Relaxed structures from a DFT study of W at the Σ5 (210)[001] symmetric tilt grain boundary in fcc Rh

They can include metastable forms and reference structures, such as a clean host or a free molecule. Learned potentials proposed many of the starting structures, and made any amorphous part.

A slab (Rh149W, net moment 7.1 μB), relaxed in r2SCAN with the first 25 atoms held:
150
Lattice="9.5015 -4.2492 0 0 8.4984 0 0 0 37.74" pbc="T T F"
Rh 8.548 -3.457 17.471
Rh 2.847 0.792 17.471
Rh 6.647 0.792 17.471
Rh 0.946 5.041 17.471
Rh 4.747 5.041 17.471
Rh 6.647 -1.758 18.122
Rh 0.947 2.491 18.122
Rh 4.747 2.491 18.122
Rh 8.548 2.491 18.122
Rh 2.847 6.74 18.122
Rh 0.947 0.028 19.313
Rh 4.747 0.028 19.313
Rh 8.548 0.028 19.313
Rh 2.847 4.278 19.313
Rh 6.647 4.278 19.313
Rh 6.647 -1.56 20.485
Rh 0.947 2.688 20.485
Rh 4.747 2.688 20.485
Rh 8.548 2.688 20.485
Rh 2.847 6.938 20.485
Rh 8.548 -3.306 21.118
Rh 2.847 0.943 21.118
Rh 6.647 0.943 21.118
Rh 0.946 5.192 21.118
Rh 4.747 5.192 21.118
Rh 2.845 -0.076 6.493
Rh 6.646 -0.076 6.493
Rh 0.945 4.173 6.493
Rh 4.746 4.173 6.493
Rh 8.546 4.174 6.493
Rh 6.646 -2.635 7.255
Rh 0.945 1.614 7.255
Rh 4.746 1.614 7.255
Rh 8.546 1.614 7.255
Rh 2.845 5.863 7.255
Rh 4.745 -0.954 8.011
Rh 8.545 -0.954 8.011
Rh 2.845 3.295 8.011
Rh 6.645 3.295 8.011
Rh 0.944 7.544 8.011
Rh 8.546 -3.464 8.923
Rh 2.845 0.785 8.922
Rh 6.646 0.785 8.922
Rh 0.945 5.034 8.922
Rh 4.745 5.034 8.922
Rh 6.646 -1.755 9.775
Rh 0.945 2.495 9.775
Rh 4.746 2.495 9.775
Rh 8.546 2.495 9.775
Rh 2.845 6.744 9.775
Rh 0.945 -0.071 10.594
Rh 4.746 -0.071 10.594
Rh 8.547 -0.071 10.594
Rh 2.846 4.178 10.594
Rh 6.646 4.178 10.594
Rh 8.546 -2.624 11.458
Rh 2.846 1.625 11.458
Rh 6.646 1.625 11.459
Rh 0.945 5.875 11.458
Rh 4.746 5.875 11.458
Rh 2.846 -0.932 12.316
Rh 6.647 -0.932 12.316
Rh 0.946 3.318 12.316
Rh 4.747 3.318 12.316
Rh 8.547 3.318 12.316
Rh 0.946 0.76 13.126
Rh 4.746 0.76 13.127
Rh 8.547 0.76 13.127
Rh 2.846 5.009 13.127
Rh 6.647 5.01 13.127
Rh 4.747 -1.781 14.017
Rh 8.547 -1.781 14.017
Rh 2.846 2.468 14.017
Rh 6.647 2.468 14.017
Rh 0.946 6.717 14.017
Rh 2.847 -0.082 14.871
Rh 6.648 -0.083 14.872
Rh 0.947 4.167 14.872
Rh 4.747 4.167 14.872
Rh 8.548 4.167 14.871
Rh 6.647 -2.648 15.671
Rh 0.946 1.601 15.67
Rh 4.747 1.601 15.671
Rh 8.547 1.601 15.67
Rh 2.846 5.85 15.67
Rh 4.747 -0.913 16.567
Rh 8.548 -0.912 16.567
Rh 2.847 3.337 16.567
Rh 6.648 3.337 16.567
Rh 0.947 7.586 16.567
Rh 4.747 -0.754 22.035
Rh 8.545 -0.755 22.037
Rh 2.85 3.495 22.037
Rh 6.647 3.495 22.035
Rh 0.947 7.744 22.038
Rh 6.647 -2.474 22.909
Rh 0.947 1.781 22.913
Rh 4.748 1.775 22.909
Rh 8.547 1.777 22.914
Rh 2.847 6.027 22.914
Rh 2.847 0.094 23.714
Rh 6.651 0.089 23.716
Rh 0.947 4.346 23.7
Rh 4.744 4.338 23.716
Rh 8.548 4.343 23.714
Rh 4.747 -1.614 24.59
Rh 8.547 -1.617 24.598
Rh 2.846 2.632 24.598
Rh 6.647 2.636 24.59
Rh 0.946 6.881 24.599
Rh 4.762 0.931 25.442
Rh 6.634 5.18 25.442
Rh 0.947 0.942 25.456
Rh 8.544 0.935 25.463
Rh 2.85 5.184 25.463
Rh 2.845 -0.749 26.275
Rh 6.656 -0.748 26.278
Rh 0.946 3.488 26.285
Rh 4.737 3.501 26.278
Rh 8.548 3.501 26.275
Rh 6.631 1.827 27.131
Rh 0.946 6.04 27.135
Rh 4.763 6.076 27.13
Rh 8.563 -2.441 27.155
Rh 2.83 1.808 27.156
Rh 0.946 0.138 27.998
Rh 4.75 0.118 27.978
Rh 8.574 0.093 27.993
Rh 2.82 4.343 27.993
Rh 6.643 4.367 27.979
Rh 6.645 -1.592 28.817
Rh 4.747 2.657 28.817
Rh 8.548 2.659 28.815
Rh 2.845 6.908 28.815
W 0.946 2.663 28.921
Rh 8.553 -3.309 29.709
Rh 2.84 0.94 29.709
Rh 6.646 0.924 29.71
Rh 0.945 5.17 29.712
Rh 4.746 5.173 29.71
Rh 4.773 -0.777 30.502
Rh 8.534 -0.756 30.509
Rh 2.859 3.492 30.507
Rh 6.619 3.472 30.503
Rh 0.946 7.76 30.509
Rh 8.547 1.827 31.248
Rh 2.847 6.076 31.248
Rh 6.646 -2.489 31.253
Rh 0.946 1.787 31.282
Rh 4.749 1.76 31.253
